Relaxed structures from a DFT study of an ordered monolayer of the carboxylic acid C11H5F17O2 (R-COOH → RCOO* + H*, R = 1H,1H,2H,2H-perfluorodecyl, H* on a surface anion) on bare anatase TiO2(101)

They can include metastable forms, forms that only their symmetry keeps from distorting, and reference structures, such as a clean host or a free molecule. Many lattices were held, and may come from another functional. Learned potentials proposed many of the starting structures, and made any amorphous part.

A slab (22 C, 34 F, 10 H, 84 O and 40 Ti atoms), relaxed in rev-vdW-DF2 with the first 30 atoms held:
190
Lattice="-7.5501 -10.2475 0 5.6626 -5.1237 0 0 0 48" pbc="T T F"
O -1.89 -13.846 1
O -3.777 -8.722 1
O -0.002 -8.722 1
O -1.89 -3.598 1
O 1.886 -3.598 1
O -3.777 -11.744 1.66
O -0.002 -11.744 1.66
O -1.889 -6.62 1.66
O 1.886 -6.62 1.66
O -0.002 -1.496 1.66
Ti -1.889 -12.252 1.878
Ti -3.776 -7.128 1.878
Ti -0.001 -7.128 1.878
Ti 3.774 -7.128 1.878
Ti 1.886 -2.004 1.878
Ti -1.89 -15.026 2.408
O -5.664 -10.288 2.402
O -1.889 -10.288 2.402
Ti -3.777 -9.903 2.408
Ti -0.002 -9.903 2.408
O -3.777 -5.164 2.402
O -0.002 -5.164 2.402
O 3.773 -5.164 2.402
Ti -1.89 -4.779 2.408
Ti 1.885 -4.779 2.408
O -1.889 -13.2 3.378
O -3.776 -8.077 3.378
O -0.002 -8.077 3.378
O -1.889 -2.953 3.378
O 1.886 -2.953 3.378
O -3.774 -10.332 4.467
O -0.001 -10.338 4.483
O -1.884 -5.211 4.481
O 1.888 -5.218 4.484
O -0.005 -0.093 4.484
Ti -1.887 -13.73 5.333
Ti -3.776 -8.578 5.326
Ti 0.005 -8.591 5.322
Ti -1.883 -3.472 5.326
Ti 1.882 -3.471 5.323
O -3.778 -13.303 5.388
O -5.663 -8.175 5.39
O -1.884 -8.177 5.393
O 1.888 -8.177 5.394
O -0.002 -3.055 5.398
O -5.666 -11.807 5.976
O -1.886 -11.805 5.985
Ti -3.776 -11.43 6.026
O -3.776 -6.681 5.975
O 0.004 -6.685 5.995
O 3.775 -6.682 5.993
Ti -0.006 -11.437 6.067
Ti -1.883 -6.312 6.07
Ti 1.893 -6.312 6.075
Ti 0.001 -1.182 6.084
O -1.873 -14.745 6.891
O -3.783 -9.613 6.881
O 0.011 -9.623 6.889
O -1.888 -4.49 6.895
O 1.874 -4.498 6.891
O -3.779 -11.822 7.984
O -1.907 -6.704 8.019
O 0.022 -11.827 8.06
O 1.902 -6.701 8.067
O -0.009 -1.581 8.059
Ti -3.779 -10.006 8.822
Ti 0.012 -10.017 8.812
Ti -1.879 -4.899 8.829
Ti 1.875 -4.899 8.822
Ti -1.89 -15.18 8.866
O -5.662 -9.623 8.95
O -1.885 -9.646 8.916
O 3.773 -4.522 8.899
O 1.897 -9.615 8.954
O -0.006 -4.507 8.951
O -1.887 -13.261 9.501
Ti -3.778 -12.887 9.522
O 0.008 -8.135 9.481
O 1.886 -3.018 9.492
O -3.779 -8.17 9.587
Ti -1.88 -7.778 9.624
O -1.886 -3.032 9.614
Ti -5.678 -7.769 9.671
Ti 1.89 -7.765 9.683
Ti 0.004 -2.626 9.703
O -3.788 -11.118 10.364
O 0.019 -11.043 10.442
O -1.895 -5.982 10.385
O 1.898 -5.918 10.456
O -0.006 -0.813 10.453
O -3.775 -13.318 11.495
O -1.764 -8.169 11.551
O -5.777 -8.102 11.647
O 1.764 -8.105 11.645
O 0.118 -3.014 11.62
Ti -3.751 -11.428 12.322
Ti -0.035 -11.354 12.347
Ti -1.827 -6.339 12.332
Ti 1.888 -6.249 12.361
O -1.89 -11.066 12.461
O -5.665 -11.024 12.513
O -3.773 -5.932 12.488
O 0.023 -5.927 12.519
O 3.775 -5.922 12.479
Ti -0.013 -1.205 12.509
O -3.767 -9.493 12.732
O -1.877 -4.369 12.724
Ti 3.798 -3.936 13.065
Ti -5.6 -9.2 13.19
Ti 1.978 -9.239 13.171
Ti -1.905 -9.081 13.223
O -1.89 -14.715 13.325
O -0.007 -9.628 13.316
O 1.906 -4.489 13.328
Ti -0.014 -3.974 13.257
O -3.769 -12.545 13.862
O -1.9 -7.391 13.9
O 0 -12.497 14.018
O 1.926 -7.432 14.005
O -0.018 -2.289 13.993
H -5.18 -7.122 14.827
H 2.199 -7.154 14.898
O -2.63 -9.823 15.042
O -3.064 -4.752 15.036
O -0.794 -4.681 15.021
O -4.901 -9.726 15.054
C -3.771 -10.153 15.497
C -1.907 -5.08 15.488
H -0.356 -7.334 15.872
H -1.982 -12.037 15.997
F 1.391 -5.572 16.259
H -4.675 -11.816 16.408
H -2.732 -6.66 16.637
C -3.852 -11.128 16.654
C -1.862 -5.989 16.692
C -0.591 -6.841 16.829
C -2.567 -11.926 16.923
F 2.136 -7.955 17.148
F 0.291 -12.32 17.17
H -2.831 -12.936 17.278
C 0.659 -6.114 17.306
H -4.184 -10.57 17.548
H -0.806 -7.635 17.561
H -2.011 -5.357 17.583
F -1.267 -10.037 17.656
F -0.95 -2.319 17.773
C -1.7 -11.307 17.999
F 3.291 -5.258 18.007
C 1.658 -7.04 18.064
F 0.348 -5.078 18.165
C -0.428 -12.148 18.335
F -0.833 -13.384 18.764
F 1.248 -10.527 18.806
C 2.872 -6.318 18.761
F 1.379 -2.538 18.871
F -3.618 -8.261 19.016
F 0.988 -7.727 19.034
C -1.554 -2.14 18.983
F -2.428 -11.172 19.167
C 0.549 -11.538 19.403
F -2 -3.35 19.442
F -0.212 -0.296 19.685
F -2.139 -6.131 19.871
C -4.113 -7.464 20.018
F 2.436 -5.845 19.964
C -0.511 -1.588 20.02
C 0.833 -2.395 20.115
F -3.886 -13.453 20.294
F -5.111 -10.902 20.319
F -0.165 -11.018 20.44
F -1.237 -8.501 20.476
F 0.546 -3.628 20.623
C -2.892 -6.83 20.773
F -4.821 -8.231 20.89
C -5.625 -11.959 21.01
F -1.094 -1.607 21.253
C -4.429 -12.89 21.398
C -1.929 -7.862 21.464
F -3.371 -5.966 21.717
F 1.151 -8.254 21.794
F -0.404 -6.051 21.897
F -3.485 -12.143 22.013
F -2.642 -8.787 22.165
F 2.725 -3.619 22.241
F 1.374 -1.253 22.17
C -0.907 -7.193 22.451
C 0.308 -8.1 22.837
F -0.115 -9.317 23.246
F -1.565 -6.874 23.601
F 0.98 -7.507 23.848

A slab (22 C, 34 F, 10 H, 84 O and 40 Ti atoms), relaxed in rev-vdW-DF2 with the first 30 atoms held:
190
Lattice="-9.4376 5.1237 0 0 -10.2475 0 0 0 48" pbc="T T F"
O -0.002 -8.722 1
O -5.665 -3.598 1
O -1.889 -3.598 1
O -7.552 1.525 1
O -3.777 1.525 1
O -5.664 -6.62 1.66
O -1.889 -6.62 1.66
O -7.552 -1.497 1.66
O -3.777 -1.497 1.66
O -0.002 -1.496 1.66
Ti -3.776 -7.128 1.878
Ti -0.001 -7.128 1.878
Ti -5.664 -2.004 1.878
Ti -1.889 -2.004 1.878
Ti -7.551 3.12 1.878
Ti -0.002 -9.903 2.408
O -7.552 -5.164 2.402
O -3.777 -5.164 2.402
O -0.002 -5.164 2.402
Ti -5.665 -4.779 2.408
Ti -1.89 -4.779 2.408
O -5.664 -0.04 2.402
O -1.889 -0.041 2.402
Ti -7.552 0.345 2.408
Ti -3.777 0.345 2.408
O -3.776 -8.077 3.378
O -0.001 -8.077 3.378
O -5.664 -2.953 3.378
O -1.889 -2.953 3.378
O -7.552 2.171 3.378
O -5.663 -5.221 4.482
O -1.895 -5.215 4.485
O -7.554 -0.08 4.464
O -3.771 -0.086 4.477
O 0 -0.096 4.486
Ti -0.005 -8.608 5.335
Ti -5.657 -3.472 5.324
Ti -1.888 -3.474 5.34
Ti -7.555 1.674 5.326
Ti -3.771 1.663 5.34
O -1.89 -8.177 5.397
O -7.55 -3.062 5.391
O -3.775 -3.055 5.393
O -0.002 -3.052 5.397
O -5.664 2.076 5.39
O -3.775 -6.686 6.002
O -0.003 -6.681 5.97
O -5.662 -1.558 5.961
O -1.891 -1.56 5.991
Ti -7.552 -1.186 6.016
Ti -3.777 -1.172 6.042
O -7.552 3.566 6.001
Ti -5.661 -6.312 6.065
Ti -1.88 -6.301 6.07
Ti -0.009 -1.182 6.087
O -0.02 -9.625 6.896
O -5.649 -4.504 6.888
O -1.881 -4.502 6.898
O -7.546 0.632 6.88
O -3.781 0.628 6.894
O -7.555 -1.58 7.969
O -3.78 -1.576 8.02
O -5.667 -6.719 8.065
O -1.885 -6.712 8.054
O -0.003 -1.595 8.06
Ti -5.656 -4.916 8.821
Ti -7.564 0.245 8.812
Ti -0.013 -10.069 8.869
Ti -1.889 -4.926 8.874
O -7.551 -4.536 8.881
O -3.773 -4.533 8.932
Ti -3.769 0.221 8.865
O -9.436 0.613 8.946
O -5.669 0.625 8.95
O -1.894 0.592 8.961
O -3.771 -8.155 9.545
O -0.007 -8.161 9.518
O -5.66 -3.033 9.483
O -1.894 -3.027 9.514
Ti -7.555 -2.658 9.494
Ti -3.778 -2.623 9.573
O -7.552 2.08 9.603
Ti -1.88 -7.753 9.656
Ti -0.016 -2.641 9.699
Ti -5.66 2.468 9.668
O -7.557 -0.891 10.341
O -3.792 -0.863 10.427
O -1.891 -5.973 10.455
O -5.676 -5.931 10.454
O -9.409 4.288 10.456
O -7.541 -3.107 11.461
O -3.759 -3.088 11.543
O -1.907 -8.199 11.623
O -0.115 -3.047 11.619
O -5.568 2.123 11.637
Ti -7.606 -1.207 12.28
Ti -5.66 -6.279 12.355
Ti -1.884 -6.366 12.511
O -7.534 -5.966 12.501
O -0.033 -5.976 12.469
O -3.772 -5.936 12.49
Ti -3.767 -1.225 12.471
O -5.675 -0.842 12.458
O -1.889 -0.82 12.469
Ti -9.429 3.888 12.493
O -7.571 0.709 12.719
Ti -7.556 -3.957 13.035
Ti -3.759 -3.996 13.08
Ti -1.915 -9.19 13.188
Ti -5.74 0.987 13.153
O -9.414 -4.488 13.252
O -5.661 -4.505 13.294
O -3.81 0.594 13.254
Ti -9.427 1.115 13.257
O -1.89 -4.524 13.367
O -7.566 -2.312 13.813
O -3.792 -2.369 13.936
O -1.884 -7.48 14.012
O -9.419 2.798 13.99
O -5.645 2.792 13.998
H -5.985 3.011 14.883
O -8.653 0.352 15.032
O -6.381 0.402 15.017
O -1.851 0.226 15.193
C -7.512 -0.031 15.448
H -1.402 -7.76 15.463
H -5.808 -2.041 15.535
F -7.394 -4.022 15.984
C -1.29 -9.525 16.192
O -1.081 -8.231 16.33
F -4.554 -4.35 16.292
H -1.421 -1.998 16.412
C -6.256 -1.979 16.538
H -8.429 -1.638 16.459
F -6.478 -6.353 16.643
C -7.497 -1.063 16.552
F -4.213 -7.401 16.954
C -6.646 -3.374 16.968
H -9.086 4.915 17.04
H -5.478 -1.611 17.225
C -5.448 -4.304 17.335
C -0.721 -0.126 17.292
C -1.327 -1.53 17.406
H -7.56 -0.519 17.511
F -8.707 2.427 17.524
C -5.824 -5.774 17.705
F -1.133 -4.563 17.65
H -2.325 -1.494 17.867
C -4.603 -6.722 18.074
F -7.462 -3.33 18.085
H -0.767 -9.82 18.239
C -0.407 -2.394 18.251
F -4.834 -3.735 18.416
F -3.551 -5.987 18.519
F -4.207 0.358 18.456
C -1.013 -3.75 18.742
F -6.692 -5.726 18.753
F -6.196 1.942 18.798
F -0.365 -6.643 18.928
F -2.267 -3.526 19.246
C -5.008 2.493 19.175
F -2.728 -8.485 19.31
C -4.008 1.314 19.42
F -9.421 3.414 19.381
F -8.285 0.834 19.615
C -0.179 -4.446 19.888
C -0.411 -5.983 20.119
F -4.366 -1.661 20.285
F -5.157 -7.075 20.352
F -7.583 -1.584 20.379
F -0.214 -8.791 20.49
F -2.346 -0.807 20.521
F -1.647 -6.155 20.679
C -4.199 0.665 20.841
F -7.133 -4.17 21.048
C -3.62 -0.776 20.98
F -0.464 -3.8 21.055
C -8.766 -1.512 21.061
F -5.532 0.595 21.133
C -9.132 -2.962 21.54
F -3.577 1.454 21.76
C -7.907 -3.769 22.095
F -8.591 -0.727 22.162
F -9.18 4.446 22.212
F -3.624 -1.135 22.279
F -0.644 -7.997 22.516
C -8.297 -5.048 22.907
F -7.165 -2.965 22.912
F -7.181 -5.779 23.127
F -8.84 -4.721 24.098

A slab (80 O and 40 Ti atoms), relaxed in rev-vdW-DF2 with the first 30 atoms held:
120
Lattice="-9.4376 5.1237 0 0 -10.2475 0 0 0 48" pbc="T T F"
O -0.002 -8.722 1
O -5.665 -3.598 1
O -1.89 -3.598 1
O -7.552 1.525 1
O -3.777 1.525 1
O -5.664 -6.62 1.66
O -1.889 -6.62 1.66
O -7.552 -1.497 1.66
O -3.777 -1.497 1.66
O -0.002 -1.497 1.66
Ti -3.776 -7.128 1.878
Ti -0.001 -7.128 1.878
Ti -5.664 -2.004 1.878
Ti -1.889 -2.004 1.878
Ti -7.551 3.12 1.878
Ti -0.002 -9.903 2.408
O -7.552 -5.164 2.402
O -3.777 -5.164 2.402
O -0.002 -5.164 2.402
Ti -5.665 -4.779 2.408
Ti -1.89 -4.779 2.408
O -5.664 -0.041 2.402
O -1.889 -0.041 2.402
Ti -7.552 0.345 2.408
Ti -3.777 0.345 2.408
O -3.777 -8.077 3.378
O -0.001 -8.077 3.378
O -5.664 -2.953 3.378
O -1.889 -2.953 3.378
O -7.552 2.171 3.378
O -5.664 -5.215 4.472
O -1.889 -5.215 4.472
O -7.551 -0.091 4.473
O -3.777 -0.091 4.473
O -0.002 -0.091 4.472
Ti -0.002 -8.59 5.341
Ti -5.664 -3.466 5.341
Ti -1.888 -3.465 5.341
Ti -7.55 1.657 5.341
Ti -3.776 1.656 5.341
O -1.889 -8.182 5.394
O -7.551 -3.058 5.392
O -3.776 -3.057 5.392
O 0 -3.058 5.392
O -5.663 2.066 5.394
O -3.776 -6.683 5.978
O -0.001 -6.684 5.979
Ti -5.662 -6.297 6.034
Ti -1.889 -6.296 6.034
O -5.664 -1.56 5.979
O -1.888 -1.561 5.979
Ti -7.552 -1.174 6.035
Ti -3.776 -1.176 6.036
Ti 0 -1.175 6.034
O -7.551 3.563 5.979
O 0 -9.636 6.89
O -5.663 -4.511 6.89
O -1.887 -4.511 6.89
O -7.551 0.612 6.89
O -3.776 0.612 6.891
O -5.663 -6.733 8.016
O -1.888 -6.732 8.017
O -7.549 -1.609 8.017
O -3.775 -1.609 8.016
O -0.001 -1.609 8.017
Ti 0.001 -10.071 8.87
Ti -5.662 -4.947 8.871
Ti -1.887 -4.947 8.87
O -7.549 -4.56 8.928
O -3.774 -4.56 8.927
O 0 -4.56 8.928
Ti -7.55 0.177 8.871
Ti -3.774 0.178 8.87
O -5.662 0.563 8.928
O -1.887 0.563 8.928
O -3.774 -8.186 9.512
O 0.001 -8.186 9.513
O -5.662 -3.063 9.512
O -1.887 -3.062 9.513
O -7.55 2.062 9.512
Ti -1.887 -7.778 9.567
Ti -7.549 -2.655 9.567
Ti -3.774 -2.655 9.567
Ti 0 -2.655 9.567
Ti -5.662 2.469 9.567
O -5.661 -6.029 10.433
O -1.886 -6.028 10.433
O -7.55 -0.905 10.433
O -3.773 -0.905 10.433
O 0.001 -0.905 10.433
O -1.887 -8.291 11.528
O -7.549 -3.168 11.528
O -3.775 -3.168 11.528
O -9.436 1.956 11.528
O -5.661 1.956 11.528
Ti -5.661 -6.456 12.493
Ti -1.886 -6.455 12.491
O -7.548 -6.068 12.475
O -3.774 -6.068 12.476
Ti -7.549 -1.332 12.492
Ti -3.773 -1.332 12.491
O -9.436 -0.944 12.477
O -5.661 -0.944 12.476
O -1.886 -0.944 12.475
Ti -9.436 3.792 12.491
Ti -7.548 -4.106 13.048
Ti -3.774 -4.106 13.048
Ti -9.436 1.018 13.048
Ti -5.661 1.017 13.047
Ti -1.886 1.017 13.047
O -9.436 -4.621 13.284
O -5.661 -4.622 13.286
O -1.886 -4.621 13.284
O -7.549 0.503 13.284
O -3.774 0.503 13.284
O -1.887 -7.624 13.925
O -7.548 -2.5 13.925
O -3.774 -2.5 13.926
O -9.436 2.624 13.925
O -5.66 2.624 13.926
